Relaxed structures: Imma BaPbO3(001) on Pm-3m BaSnO3(110)

1 cell of BaPbO3(001) on 2 of BaSnO3(110), with [100] along [1-10]; the film is strained by −3.1% and −3.3% in the plane and +2.5% along its normal. The learned potential PET-MAD placed the film on the substrate, for up to three pairs of terminations. DFT then relaxed up to 6 Å on each side of the interface, with the rest of the substrate held and the rest of the film rigid, and the same atoms of each slab alone.

The interface (30 Ba, 90 O, 16 Pb and 14 Sn atoms), relaxed in r2SCAN+rVV10:
150
Lattice="0 5.8312 0 -8.2465 0 0 0 0 60.48" pbc="T T F"
O -6.184 4.471 7.858
O -2.061 4.471 7.858
Ba -8.245 5.684 8.867
Ba -4.122 5.684 8.867
O -8.245 2.621 9.01
O -4.122 2.621 9.01
Sn -6.183 2.974 9.107
Sn -2.06 2.974 9.107
O -6.185 1.304 10.306
O -2.061 1.304 10.306
O -6.188 4.23 10.678
O -2.065 4.23 10.678
O -4.124 0.017 11.937
O -0.001 0.017 11.937
Sn -6.185 5.826 11.942
Sn -2.062 5.826 11.942
Ba -4.126 2.889 11.988
Ba -0.003 2.889 11.988
O -6.185 1.458 13.41
O -2.062 1.458 13.41
O -6.185 4.373 13.41
O -2.062 4.373 13.41
Ba -4.123 0 14.868
Ba 0 0 14.868
Sn -6.185 2.916 14.868
O -4.123 2.916 14.868
Sn -2.062 2.916 14.868
O 0 2.916 14.868
O -6.185 1.458 16.326
O -2.062 1.458 16.326
O -6.185 4.373 16.326
O -2.062 4.373 16.326
Sn -6.185 0 17.784
O -4.123 0 17.784
Sn -2.062 0 17.784
O 0 0 17.784
Ba -4.123 2.916 17.784
Ba 0 2.916 17.784
O -6.185 1.458 19.242
O -2.062 1.458 19.242
O -6.185 4.373 19.242
O -2.062 4.373 19.242
Ba -4.123 0 20.699
Ba 0 0 20.699
Sn -6.185 2.916 20.699
O -4.123 2.916 20.699
Sn -2.062 2.916 20.699
O 0 2.916 20.699
O -6.185 1.458 22.157
O -2.062 1.458 22.157
O -6.185 4.373 22.157
O -2.062 4.373 22.157
Sn -6.176 0 23.613
O -4.123 0.005 23.562
Sn -2.07 0 23.613
Ba -4.123 2.915 23.612
Ba -0.001 2.916 23.606
O 0 5.827 23.652
O -6.129 1.453 25.076
O -2.117 1.455 25.075
O -6.116 4.378 25.075
O -2.13 4.38 25.077
O 0 2.933 26.353
Ba -4.124 0.001 26.498
Ba 0 0 26.52
Sn -6.199 2.917 26.531
Sn -2.047 2.917 26.531
O -4.123 2.904 26.653
O -6.372 1.502 28.008
O -1.873 1.498 28.005
O -6.341 4.333 28.011
O -1.905 4.329 28.015
O -4.123 0.038 29.144
Ba -4.123 2.925 29.496
Ba 0 2.922 29.509
Pb -6.17 0.008 29.561
Pb -2.076 0.008 29.561
O 0.001 5.814 29.903
O -5.899 1.47 31.114
O -2.345 1.471 31.114
O -5.872 4.388 31.117
O -2.373 4.389 31.117
O 0.001 2.942 32.182
Ba 0.001 0.016 32.645
Ba -4.123 0.019 32.665
Pb -6.186 2.931 32.669
Pb -2.059 2.932 32.67
O -4.122 2.92 33.136
O -6.496 1.466 34.22
O -1.746 1.478 34.23
O -6.502 4.384 34.23
O -1.744 4.394 34.223
O -4.122 0.007 35.316
Pb -6.184 0.017 35.794
Pb -2.06 0.016 35.792
Ba -8.245 2.932 35.788
Ba -4.12 2.933 35.797
O -8.245 0.019 36.265
O -5.867 1.479 37.355
O -2.379 1.468 37.362
O -5.869 4.393 37.362
O -2.373 4.381 37.352
O -8.246 2.922 38.448
Ba -8.244 0.017 38.929
Ba -4.121 0.017 38.92
Pb -6.183 2.932 38.925
Pb -2.06 2.933 38.926
O -4.122 2.934 39.398
O -6.496 1.466 40.484
O -1.746 1.478 40.495
O -6.502 4.384 40.494
O -1.744 4.394 40.487
O -4.122 0.007 41.581
Pb -6.184 0.017 42.058
Pb -2.06 0.016 42.057
Ba -8.245 2.932 42.052
Ba -4.12 2.933 42.061
O -8.245 0.019 42.53
O -5.867 1.479 43.62
O -2.379 1.468 43.626
O -5.869 4.393 43.627
O -2.373 4.381 43.617
O -8.246 2.922 44.713
Ba -8.244 0.017 45.193
Ba -4.121 0.017 45.184
Pb -6.183 2.932 45.189
Pb -2.06 2.933 45.19
O -4.122 2.934 45.662
O -6.496 1.466 46.749
O -1.746 1.478 46.759
O -6.502 4.384 46.758
O -1.744 4.394 46.752
O -4.123 0.081 47.851
Pb -6.181 0.012 48.329
Pb -2.064 0.013 48.329
Ba -4.124 2.875 48.26
Ba -8.246 2.931 48.353
O -8.246 0.029 48.826
O -5.912 4.204 49.668
O -2.335 4.2 49.666
O -5.868 1.335 50.087
O -2.374 1.335 50.087
O -8.245 2.583 51.246
Pb -6.114 2.986 51.421
Pb -2.127 2.985 51.42
Ba -8.242 5.768 51.471
Ba -4.121 5.75 51.706
O -4.121 2.506 52.124
O -6.273 4.638 52.604
O -1.968 4.639 52.599

The strained slab of Imma BaPbO3(001) alone (16 Ba, 48 O and 16 Pb atoms), relaxed in r2SCAN+rVV10:
80
Lattice="0 5.8312 0 -8.2465 0 0 0 0 38.4" pbc="T T F"
O -6.28 1.718 7.09
O -1.964 1.72 7.094
O -4.121 5.452 7.631
Ba -4.122 2.838 7.988
Ba -8.244 2.858 8.229
Pb -6.125 0.08 8.275
Pb -2.118 0.079 8.277
O -8.245 5.501 8.474
O -5.877 4.276 9.636
O -2.367 4.272 9.633
O -5.922 1.312 10.02
O -2.319 1.306 10.027
O -8.245 2.944 10.896
Ba -8.245 0.016 11.33
Pb -6.179 2.933 11.366
Pb -2.064 2.934 11.366
Ba -4.124 5.792 11.413
O -4.121 3.007 11.844
O -6.495 1.468 12.93
O -1.746 1.48 12.94
O -6.501 4.386 12.939
O -1.743 4.397 12.933
O -4.122 0.009 14.026
Pb -6.183 0.02 14.503
Pb -2.059 0.019 14.502
Ba -8.244 2.935 14.497
Ba -4.12 2.935 14.506
O -8.244 0.021 14.975
O -5.867 1.481 16.065
O -2.378 1.471 16.072
O -5.869 4.396 16.072
O -2.372 4.384 16.062
O -8.245 2.925 17.158
Ba -8.243 0.02 17.638
Ba -4.121 0.019 17.63
Pb -6.183 2.934 17.634
Pb -2.059 2.936 17.635
O -4.121 2.937 18.107
O -6.495 1.468 19.194
O -1.746 1.48 19.204
O -6.501 4.386 19.204
O -1.743 4.397 19.197
O -4.122 0.009 20.29
Pb -6.183 0.02 20.767
Pb -2.059 0.019 20.766
Ba -8.244 2.935 20.762
Ba -4.12 2.935 20.77
O -8.244 0.021 21.239
O -5.867 1.481 22.329
O -2.378 1.471 22.336
O -5.869 4.396 22.336
O -2.372 4.384 22.326
O -8.245 2.925 23.422
Ba -8.243 0.02 23.902
Ba -4.121 0.019 23.894
Pb -6.183 2.934 23.898
Pb -2.059 2.936 23.899
O -4.121 2.937 24.371
O -6.495 1.468 25.458
O -1.746 1.48 25.468
O -6.501 4.386 25.468
O -1.743 4.397 25.461
O -4.123 0.084 26.56
Pb -6.18 0.015 27.039
Pb -2.064 0.016 27.039
Ba -4.124 2.878 26.97
Ba -8.245 2.933 27.063
O -8.245 0.031 27.536
O -5.911 4.206 28.377
O -2.334 4.203 28.375
O -5.868 1.337 28.796
O -2.373 1.338 28.797
O -8.245 2.586 29.955
Pb -6.113 2.989 30.131
Pb -2.127 2.988 30.13
Ba -8.242 5.771 30.181
Ba -4.12 5.753 30.415
O -4.12 2.509 30.834
O -6.272 4.64 31.313
O -1.968 4.641 31.308
